Relaxed surfaces of Sr4PdCu3 (Pmm2)

Miller indices refer to the conventional cell with roughly a = 4.4 Å, b = 4.5 Å, c = 11.6 Å. A slab's termination, or an adsorbate's site, needn't be the most stable one. Unless it was free, the lattice is the bulk crystal's, which may come from another functional.

A (001) slab (3 Cu, 1 Pd and 4 Sr atoms), relaxed in RPBE with the first 4 atoms held:
8
Lattice="4.4641 0 0 0 4.5237 0 0 0 24.5961" pbc="T T F"
Sr 2.232 0 6.462
Cu 0 2.262 7.385
Pd 0 0 8.785
Sr 2.232 2.262 9.677
Sr 0 0 12.331
Cu 2.232 2.262 13.432
Cu 2.232 0 14.599
Sr 0 2.262 15.683

A (001) slab with O added as an adsorbate (6 Cu, 1 O, 2 Pd and 8 Sr atoms), relaxed in RPBE with the first 8 atoms held:
17
Lattice="4.4641 4.5237 0 -4.4641 4.5237 0 0 0 24.5961" pbc="T T F"
Sr -2.232 4.524 6.462
Sr 2.232 4.524 6.462
Cu 0 2.262 7.385
Cu 0 6.785 7.385
Pd 0 0 8.785
Pd 0 4.524 8.785
Sr -2.232 2.262 9.677
Sr 2.232 2.262 9.677
Sr 0 4.524 12.314
Sr 0 0 12.379
Cu -2.232 2.262 13.234
Cu 2.232 2.262 13.234
Cu -2.245 4.524 14.504
Cu 2.245 4.524 14.504
O 0 0 14.855
Sr 0 2.227 15.548
Sr 0 6.821 15.548

A (001) slab with O added as an adsorbate (6 Cu, 1 O, 2 Pd and 8 Sr atoms), relaxed in RPBE with the first 8 atoms held:
17
Lattice="4.4641 4.5237 0 -4.4641 4.5237 0 0 0 24.5961" pbc="T T F"
Sr -2.232 4.524 6.462
Sr 2.232 4.524 6.462
Cu 0 2.262 7.385
Cu 0 6.785 7.385
Pd 0 0 8.785
Pd 0 4.524 8.785
Sr -2.232 2.262 9.677
Sr 2.232 2.262 9.677
Sr -4.462 4.524 12.334
Sr -0.022 4.524 12.282
Cu 2.208 2.27 13.347
Cu 2.208 6.777 13.347
Cu 2.325 4.524 14.499
Cu -2.188 4.524 14.569
Sr -0.014 2.47 15.761
Sr -0.014 6.577 15.761
O -0.978 4.524 16.113

A (001) slab with O2H added as an adsorbate (6 Cu, 1 H, 2 O, 2 Pd and 8 Sr atoms), relaxed in RPBE with the first 8 atoms held:
19
Lattice="4.4641 4.5237 0 -4.4641 4.5237 0 0 0 24.5961" pbc="T T F"
Sr -2.232 4.524 6.462
Sr 2.232 4.524 6.462
Cu 0 2.262 7.385
Cu 0 6.785 7.385
Pd 0 0 8.785
Pd 0 4.524 8.785
Sr -2.232 2.262 9.677
Sr 2.232 2.262 9.677
Sr 0.005 4.524 12.321
Sr 4.456 4.521 12.313
Cu 2.223 2.265 13.423
Cu 2.227 6.789 13.43
Cu -2.123 4.536 14.496
Cu 2.13 4.522 14.503
Sr -0.027 2.072 15.804
Sr -0.017 6.946 15.869
H -2.551 4.31 16.86
O 4.418 4.51 17.074
O -3.18 3.958 17.559

A (001) slab with O2H added as an adsorbate (6 Cu, 1 H, 2 O, 2 Pd and 8 Sr atoms), relaxed in RPBE with the first 8 atoms held:
19
Lattice="4.4641 4.5237 0 -4.4641 4.5237 0 0 0 24.5961" pbc="T T F"
Sr 0 2.262 6.464
Sr 0 6.785 6.464
Cu -2.232 4.524 7.55
Cu 2.232 4.524 7.55
Cu -2.232 2.262 8.738
Cu 2.232 2.262 8.738
Sr 0 0 9.805
Sr 0 4.524 9.805
Sr 2.234 2.266 12.439
Sr 2.225 6.782 12.443
Pd -0.003 0.008 13.374
Pd -0.01 4.524 13.362
Cu -0.13 6.783 14.644
Cu 0.137 2.277 14.656
Sr -2.259 4.366 15.808
Sr 2.215 4.66 15.878
H -0.388 2.062 16.981
O 2.102 6.776 17.027
O -1.068 1.714 17.629

A (001) slab (3 Cu, 1 Pd and 4 Sr atoms), relaxed in r2SCAN with the first 4 atoms held:
8
Lattice="4.3951 0 0 0 4.4073 0 0 0 24.364" pbc="T T F"
Sr 2.198 0 6.431
Cu 0 2.204 7.404
Pd 0 0 8.716
Sr 2.198 2.204 9.61
Sr 0 0 12.16
Cu 2.198 2.204 13.261
Cu 2.198 0 14.319
Sr 0 2.204 15.455

A (001) slab with H added as an adsorbate (6 Cu, 1 H, 2 Pd and 8 Sr atoms), relaxed in r2SCAN with the first 8 atoms held:
17
Lattice="4.3951 4.4073 0 -4.3951 4.4073 0 0 0 24.364" pbc="T T F"
Sr -2.198 4.407 6.431
Sr 2.198 4.407 6.431
Cu 0 2.204 7.404
Cu 0 6.611 7.404
Pd 0 0 8.716
Pd 0 4.407 8.716
Sr -2.198 2.204 9.61
Sr 2.198 2.204 9.61
Sr -4.349 4.407 12.141
Sr -0.029 4.407 12.211
Cu -2.165 2.229 13.277
Cu -2.165 6.585 13.277
Cu 2.216 4.407 14.285
Cu -2.243 4.407 14.521
Sr 0.053 2.139 15.478
Sr 0.053 6.676 15.478
H -3.033 4.407 16.006

A (001) slab with H added as an adsorbate (6 Cu, 1 H, 2 Pd and 8 Sr atoms), relaxed in r2SCAN with the first 8 atoms held:
17
Lattice="4.3951 4.4073 0 -4.3951 4.4073 0 0 0 24.364" pbc="T T F"
Sr 0 2.204 6.446
Sr 0 6.611 6.446
Cu -2.198 4.407 7.586
Cu 2.198 4.407 7.586
Cu -2.198 2.204 8.659
Cu 2.198 2.204 8.659
Sr 0 0 9.727
Sr 0 4.407 9.727
Sr -2.168 2.204 12.235
Sr 2.173 2.203 12.283
Pd -4.374 4.423 13.185
Pd 0.021 4.391 13.185
Cu -0.011 6.611 14.437
Cu -0.043 2.203 14.604
Sr -2.163 4.351 15.455
Sr 2.23 4.464 15.454
H -0.871 2.201 16.029

A (001) slab with H added as an adsorbate (6 Cu, 1 H, 2 Pd and 8 Sr atoms), relaxed in r2SCAN with the first 8 atoms held:
17
Lattice="4.3951 4.4073 0 -4.3951 4.4073 0 0 0 24.364" pbc="T T F"
Sr -2.198 4.407 6.431
Sr 2.198 4.407 6.431
Cu 0 2.204 7.404
Cu 0 6.611 7.404
Pd 0 0 8.716
Pd 0 4.407 8.716
Sr -2.198 2.204 9.61
Sr 2.198 2.204 9.61
Sr -4.359 4.384 12.174
Sr -0.036 4.384 12.174
Cu 2.198 6.556 13.204
Cu -2.198 6.487 13.352
Cu 2.198 4.333 14.284
Cu -2.198 4.323 14.545
Sr -0.085 2.198 15.489
Sr 0.085 6.605 15.489
H -2.198 3.671 16.072

A (001) slab with CO added as an adsorbate (1 C, 6 Cu, 1 O, 2 Pd and 8 Sr atoms), relaxed in r2SCAN with the first 8 atoms held:
18
Lattice="4.3951 4.4073 0 -4.3951 4.4073 0 0 0 24.364" pbc="T T F"
Sr -2.198 4.407 6.431
Sr 2.198 4.407 6.431
Cu 0 2.204 7.404
Cu 0 6.611 7.404
Pd 0 0 8.716
Pd 0 4.407 8.716
Sr -2.198 2.204 9.61
Sr 2.198 2.204 9.61
Sr -4.373 4.394 12.175
Sr -0.018 4.394 12.175
Cu -2.195 6.557 13.211
Cu 2.2 6.575 13.209
Cu 2.2 4.398 14.261
Cu -2.195 4.295 14.407
Sr 0.093 2.239 15.58
Sr -0.086 6.646 15.579
C -2.194 4.739 16.189
O -2.191 5.78 16.893

A (001) slab with CO added as an adsorbate (1 C, 6 Cu, 1 O, 2 Pd and 8 Sr atoms), relaxed in r2SCAN with the first 8 atoms held:
18
Lattice="4.3951 4.4073 0 -4.3951 4.4073 0 0 0 24.364" pbc="T T F"
Sr 0 2.204 6.446
Sr 0 6.611 6.446
Cu -2.198 4.407 7.586
Cu 2.198 4.407 7.586
Cu -2.198 2.204 8.659
Cu 2.198 2.204 8.659
Sr 0 0 9.727
Sr 0 4.407 9.727
Sr -2.219 6.583 12.291
Sr 2.219 6.583 12.291
Pd 0 8.722 13.057
Pd 0 4.361 13.178
Cu 0 6.607 14.437
Cu 0 1.998 14.475
Sr -2.083 4.389 15.591
Sr 2.083 4.388 15.59
C 0 2.428 16.244
O 0 3.481 16.924

A (001) slab with CO added as an adsorbate (1 C, 6 Cu, 1 O, 2 Pd and 8 Sr atoms), relaxed in r2SCAN with the first 8 atoms held:
18
Lattice="4.3951 4.4073 0 -4.3951 4.4073 0 0 0 24.364" pbc="T T F"
Sr -2.198 4.407 6.431
Sr 2.198 4.407 6.431
Cu 0 2.204 7.404
Cu 0 6.611 7.404
Pd 0 0 8.716
Pd 0 4.407 8.716
Sr -2.198 2.204 9.61
Sr 2.198 2.204 9.61
Sr 4.384 4.407 12.125
Sr -0.019 4.407 12.215
Cu -2.177 2.226 13.265
Cu -2.177 6.589 13.265
Cu 2.31 4.407 14.296
Cu -2.259 4.407 14.43
Sr 0.094 2.295 15.613
Sr 0.094 6.519 15.613
C -1.888 4.407 16.235
O -0.808 4.407 16.884

A (001) slab (3 Cu, 1 Pd and 4 Sr atoms), relaxed in r2SCAN with the first 4 atoms held:
8
Lattice="4.3951 0 0 0 4.4073 0 0 0 24.4619" pbc="T T F"
Cu 2.198 0 9.922
Sr 0 2.204 10.977
Sr 2.198 0 13.602
Cu 0 2.204 14.475
Sr 0 0 7.706
Cu 2.198 2.204 8.841
Pd 0 0 15.76
Sr 2.198 2.204 16.819
